Relaxed surfaces of ScIrO4 (P2/c)

Miller indices refer to the conventional cell with roughly a = 4.7 Å, b = 5.7 Å, c = 5.1 Å, beta = 91.5°. A slab's termination, or an adsorbate's site, needn't be the most stable one. Unless it was free, the lattice is the bulk crystal's, which may come from another functional.

A (100) slab (12 Ir, 48 O and 12 Sc atoms), relaxed in r2SCAN with the first 28 atoms held:
72
Lattice="5.2704 0 0 0 11.3317 0 0 0 28.5762" pbc="T T F"
Sc 1.081 0.883 12.009
Sc 3.716 4.783 12.009
Sc 1.081 6.549 12.009
Sc 3.716 10.449 12.009
O 2.853 0.693 13.106
O 0.218 4.973 13.106
O 2.853 6.359 13.106
O 0.218 10.638 13.106
O 0.025 2.211 13.293
O 2.66 3.454 13.293
O 0.025 7.877 13.293
O 2.66 9.12 13.293
Ir 3.597 2.012 14.288
Ir 0.962 3.654 14.288
Ir 3.597 7.678 14.288
Ir 0.962 9.319 14.288
O 1.9 2.211 15.283
O 4.535 3.454 15.283
O 1.9 7.877 15.283
O 4.535 9.12 15.283
O 4.342 0.693 15.47
O 1.707 4.973 15.47
O 4.342 6.359 15.47
O 1.707 10.638 15.47
Sc 0.844 0.883 16.567
Sc 3.479 4.783 16.567
Sc 0.844 6.549 16.567
Sc 3.479 10.449 16.567
O 3.036 0.852 8.319
O 0.401 10.48 8.319
O 0.15 2.505 8.507
O 0.693 5.219 8.549
O 2.786 8.827 8.508
O 3.328 6.113 8.552
O 2.793 3.572 8.762
O 0.158 7.76 8.762
Sc 1.177 0.847 8.997
Sc 3.812 10.485 8.997
Ir 3.763 2.231 9.597
Ir 1.079 3.915 9.601
Ir 3.714 7.417 9.602
Ir 1.128 9.101 9.597
O 4.754 0.618 10.549
O 2.119 10.714 10.549
O 1.931 2.146 10.553
O 4.567 9.186 10.553
O 4.825 3.489 10.718
O 2.19 7.844 10.718
O 1.978 4.999 10.954
O 4.613 6.333 10.955
O 2.581 0.667 17.622
O 5.217 10.665 17.621
O 5.005 2.177 17.859
O 2.369 9.154 17.858
O 2.629 3.52 18.023
O 5.076 5.048 18.027
O 2.441 6.283 18.028
O 5.263 7.811 18.023
Ir 3.481 1.751 18.975
Ir 0.797 3.435 18.979
Ir 3.432 7.897 18.979
Ir 0.845 9.58 18.975
Sc 3.383 4.819 19.58
Sc 0.748 6.512 19.58
O 1.766 2.094 19.815
O 4.401 9.238 19.814
O 3.866 0.447 20.027
O 1.231 10.885 20.025
O 4.41 3.161 20.069
O 1.774 8.171 20.069
O 1.524 4.814 20.257
O 4.159 6.517 20.257

A (100) slab (12 Ir, 48 O and 12 Sc atoms), relaxed in r2SCAN with the first 32 atoms held:
72
Lattice="5.2704 0 0 0 11.3317 0 0 0 28.3888" pbc="T T F"
O 3.09 0.693 11.821
O 0.455 4.973 11.821
O 3.09 6.359 11.821
O 0.455 10.638 11.821
O 0.262 2.211 12.009
O 2.897 3.454 12.009
O 0.262 7.877 12.009
O 2.897 9.12 12.009
Ir 3.834 2.012 13.003
Ir 1.199 3.654 13.003
Ir 3.834 7.678 13.003
Ir 1.199 9.319 13.003
O 2.137 2.211 13.998
O 4.772 3.454 13.998
O 2.137 7.877 13.998
O 4.772 9.12 13.998
O 4.579 0.693 14.185
O 1.944 4.973 14.185
O 4.579 6.359 14.185
O 1.944 10.638 14.185
Sc 1.081 0.883 15.283
Sc 3.716 4.783 15.283
Sc 1.081 6.549 15.283
Sc 3.716 10.449 15.283
O 2.853 0.693 16.38
O 0.218 4.973 16.38
O 2.853 6.359 16.38
O 0.218 10.638 16.38
O 0.025 2.211 16.567
O 2.66 3.454 16.567
O 0.025 7.877 16.567
O 2.66 9.12 16.567
O 0.563 2.344 7.487
O 3.198 3.322 7.487
O 0.563 8.01 7.487
O 3.199 8.987 7.487
Ir 4.268 2.078 8.489
Ir 1.633 3.588 8.489
Ir 4.268 7.744 8.489
Ir 1.633 9.254 8.489
O 2.448 2.153 9.461
O 5.083 3.512 9.461
O 2.448 7.819 9.461
O 5.083 9.178 9.461
O 4.852 0.63 9.577
O 2.217 5.036 9.577
O 4.852 6.295 9.577
O 2.217 10.702 9.577
Sc 1.323 0.873 10.773
Sc 3.958 4.793 10.773
Sc 1.323 6.539 10.773
Sc 3.958 10.459 10.773
Ir 3.613 2.009 17.583
Ir 0.978 3.657 17.583
Ir 3.613 7.674 17.582
Ir 0.978 9.323 17.582
O 1.918 2.224 18.576
O 4.553 3.442 18.576
O 1.918 7.89 18.576
O 4.553 9.107 18.576
O 4.337 0.742 18.726
O 1.702 4.924 18.726
O 4.337 6.408 18.726
O 1.702 10.59 18.726
Sc 0.942 0.764 20.009
Sc 3.577 4.902 20.009
Sc 0.942 6.431 20.009
Sc 3.577 10.567 20.009
O 2.616 0.65 20.87
O 5.251 5.016 20.87
O 2.617 6.318 20.87
O 5.252 10.68 20.87

A (110) slab (12 Ir, 48 O and 12 Sc atoms), relaxed in r2SCAN:
72
Lattice="5.2704 0 0 0.4739 14.5442 0 0 0 26.5279" pbc="T T F"
O 3.538 2.729 7.442
O 3.775 10.001 7.442
O 0.554 3.882 8.544
O 0.791 11.154 8.544
Ir 4.137 3.014 9.076
Ir 4.374 10.286 9.076
O 4.91 1.152 9.183
O 3.189 4.814 9.218
O 5.147 8.424 9.183
O 3.426 12.087 9.218
Sc 4.354 6.537 9.438
Sc 4.591 13.809 9.438
O 2.44 2.487 10.017
O 2.677 9.759 10.017
Ir 1.516 4.277 10.138
O 0.854 6.165 10.066
Ir 1.752 11.549 10.138
O 1.091 13.438 10.066
Sc 1.264 0.861 10.427
Sc 1.501 8.133 10.427
O 5.023 3.53 10.857
O 5.26 10.802 10.857
O 3.269 7.149 10.954
O 3.506 14.421 10.954
O 2.192 4.522 11.916
O 2.429 11.794 11.916
O 0.232 0.988 12.107
O 0.469 8.26 12.107
Ir 3.833 0.142 12.746
Sc 3.981 3.727 12.662
Ir 4.069 7.414 12.746
Sc 4.218 10.999 12.662
O 4.815 5.645 12.812
O 5.052 12.917 12.812
O 2.933 1.879 12.901
O 3.17 9.151 12.901
O 2.337 6.95 13.627
O 2.574 14.222 13.627
O 0.456 3.184 13.716
O 0.693 10.456 13.716
Ir 1.201 1.415 13.782
Ir 1.438 8.687 13.782
Sc 1.29 5.101 13.866
Sc 1.527 12.374 13.866
O 4.801 0.568 14.421
O 5.038 7.84 14.421
O 3.078 4.306 14.612
O 3.315 11.578 14.612
O 2.001 1.68 15.574
O 2.238 8.952 15.574
O 0.248 5.299 15.671
O 0.485 12.571 15.671
Sc 3.77 0.696 16.101
Sc 4.007 7.968 16.101
Ir 3.755 4.552 16.39
Ir 3.992 11.824 16.39
O 4.416 2.663 16.461
O 2.831 6.342 16.511
O 4.653 9.935 16.461
O 3.068 13.614 16.511
Sc 0.917 2.292 17.09
Sc 1.154 9.564 17.09
O 0.123 0.405 17.345
O 2.082 4.014 17.309
O 0.36 7.677 17.345
O 2.319 11.286 17.309
Ir 1.133 5.815 17.452
Ir 1.37 13.087 17.452
O 4.717 4.947 17.984
O 4.954 12.219 17.984
O 1.732 6.1 19.086
O 1.969 13.372 19.086

A (11-1) slab (16 Ir, 64 O and 16 Sc atoms), relaxed in r2SCAN:
96
Lattice="6.791 0 0 1.0219 13.3595 0 0 0 26.2446" pbc="T T F"
O 4.776 3.45 7.529
O 1.892 10.13 7.529
O 0.703 3.279 7.765
O 4.61 9.959 7.765
O 2.951 1.335 7.91
O 6.857 8.015 7.91
O 5.694 0.876 8.416
Sc 0.945 1.363 8.436
Ir 6.232 4.477 8.402
O 2.809 7.556 8.416
Sc 4.851 8.043 8.436
Ir 3.347 11.157 8.402
O 4.944 5.932 8.454
O 2.059 12.611 8.454
Ir 4.28 2.165 8.855
Ir 1.395 8.844 8.855
Sc 2.92 5.527 8.999
Sc 6.826 12.207 8.999
O 0.887 5.508 9.252
O 4.794 12.188 9.252
O 3.012 3.492 9.606
O 6.919 10.172 9.606
O 5.71 3.282 9.792
O 2.826 9.962 9.792
O 1.064 1.477 10.445
O 4.97 8.157 10.445
O 3.778 1.363 10.628
O 0.893 8.042 10.628
O 3.003 6.07 10.898
O 6.909 12.75 10.898
Ir 2.418 2.645 11.32
Sc 0.95 6.048 11.308
Ir 6.324 9.325 11.32
Sc 4.857 12.728 11.308
O 5.714 5.659 11.522
O 2.829 12.339 11.522
O 1.077 3.954 11.669
O 4.983 10.634 11.669
Ir 0.476 0.314 11.946
Sc 5.813 3.601 11.931
Ir 4.382 6.993 11.946
Sc 2.929 10.281 11.931
O 3.785 3.559 12.328
O 0.901 10.239 12.328
O 5.922 1.586 12.618
O 3.038 8.266 12.618
O 1.847 1.467 12.805
O 5.753 8.146 12.805
O 1.038 6.271 13.439
O 4.944 12.951 13.439
O 3.753 6.152 13.626
O 7.66 12.831 13.626
O 5.89 4.179 13.917
O 3.006 10.859 13.917
Ir 5.293 0.744 14.298
Sc 3.863 4.137 14.314
Ir 2.409 7.424 14.298
Sc 0.978 10.816 14.314
O 1.808 3.784 14.576
O 5.714 10.464 14.576
O 3.962 2.078 14.722
O 1.077 8.758 14.722
Sc 1.934 1.69 14.937
Ir 0.467 5.092 14.925
Sc 5.841 8.37 14.937
Ir 4.373 11.772 14.925
O 6.673 1.668 15.346
O 3.788 8.348 15.346
O 5.898 6.375 15.617
O 3.013 13.055 15.616
O 1.821 6.261 15.8
O 5.727 12.94 15.8
O 3.965 4.456 16.453
O 1.081 11.135 16.453
O 6.663 4.246 16.639
O 3.779 10.925 16.639
O 1.997 2.229 16.993
O 5.904 8.909 16.993
Sc 6.756 2.21 17.246
Sc 3.871 8.89 17.246
Ir 5.396 5.573 17.39
Ir 2.511 12.253 17.39
O 0.075 0.182 17.829
O 4.732 1.806 17.791
Ir 3.444 3.26 17.842
Sc 1.94 6.374 17.808
O 3.982 6.862 17.829
O 1.847 8.486 17.791
Ir 7.35 9.94 17.842
Sc 5.846 13.054 17.808
O 6.725 6.403 18.335
O 3.84 13.082 18.335
O 2.181 4.459 18.479
O 6.088 11.139 18.479
O 4.899 4.288 18.715
O 2.015 10.967 18.715

A (101) slab (16 Ir, 64 O and 16 Sc atoms), relaxed in r2SCAN:
96
Lattice="7.1494 0 0 0 11.3317 0 0 0 28.3426" pbc="T T F"
O 1.062 9.077 7.365
O 0.697 3.121 7.607
O 1.176 6.58 7.594
O 0.492 0.373 7.846
Ir 6.814 9.99 8.097
Sc 0.649 4.917 8.531
O 6.06 8.148 8.486
O 5.347 10.79 8.818
O 5.74 2.007 8.878
O 5.744 5.151 8.904
Ir 0.778 7.838 8.907
Ir 0.42 1.895 8.971
Sc 4.159 6.353 9.171
O 2.696 4.911 9.301
Sc 4.073 0.959 9.416
O 2.43 2.118 9.375
O 2.729 7.901 9.419
O 2.808 10.642 9.592
O 0.541 3.534 10.232
O 0.536 6.373 10.257
O 0.33 0.7 10.551
O 0.726 9.049 10.572
Ir 2.535 3.573 10.729
Ir 2.646 9.314 10.814
Sc 5.987 4.698 10.861
Sc 6.203 10.429 10.889
O 4.467 3.307 11.045
O 4.748 6.328 11.072
O 4.752 0.579 11.234
O 4.601 9.11 11.158
O 2.37 4.893 12.084
O 2.624 2.16 12.151
O 2.671 7.838 12.158
Sc 1.019 6.579 12.279
O 2.399 10.594 12.28
Sc 1.047 0.865 12.459
Ir 4.621 7.674 12.505
Ir 4.575 1.979 12.56
O 6.846 5.008 12.719
O 6.524 2.225 12.794
O 6.559 7.889 12.816
O 6.804 10.653 12.829
O 4.677 3.523 13.772
O 4.4 6.359 13.837
O 4.681 9.106 13.886
O 4.413 0.741 13.986
Ir 6.622 3.679 14.127
Sc 3.007 4.779 14.125
Ir 6.609 9.345 14.2
Sc 3.074 10.444 14.202
O 1.668 6.407 14.341
O 1.401 3.441 14.441
O 1.682 0.693 14.49
O 1.404 9.189 14.555
O 6.672 2.223 15.511
O 6.427 4.987 15.498
O 6.707 7.891 15.533
O 6.385 10.674 15.608
Ir 1.46 2.008 15.822
Ir 1.507 7.645 15.767
Sc 5.035 6.531 15.868
Sc 5.062 0.914 16.048
O 3.682 4.928 16.047
O 3.41 2.172 16.169
O 3.457 7.826 16.176
O 3.711 10.559 16.243
O 1.33 6.245 17.093
O 1.48 3.444 17.169
O 1.333 0.662 17.255
O 1.615 8.972 17.282
Sc 7.027 4.763 17.438
Ir 3.436 3.648 17.513
Sc 0.094 10.364 17.466
Ir 3.546 9.239 17.598
O 5.355 3.383 17.754
O 5.752 6.366 17.776
O 5.545 0.707 18.07
O 5.54 9.2 18.095
O 3.273 4.976 18.735
O 3.352 2.235 18.907
Sc 2.008 6.625 18.911
O 3.652 7.784 18.951
O 3.385 10.576 19.026
Sc 1.922 0.687 19.156
Ir 5.303 2.173 19.42
Ir 5.662 7.561 19.356
O 0.341 7.672 19.449
O 0.337 10.817 19.423
O 0.735 5.124 19.509
O 0.021 2.482 19.842
Sc 5.432 10.583 19.796
Ir 6.417 4.324 20.23
O 5.589 6.039 20.481
O 4.906 0.914 20.733
O 5.385 8.786 20.72
O 5.018 3.412 20.961
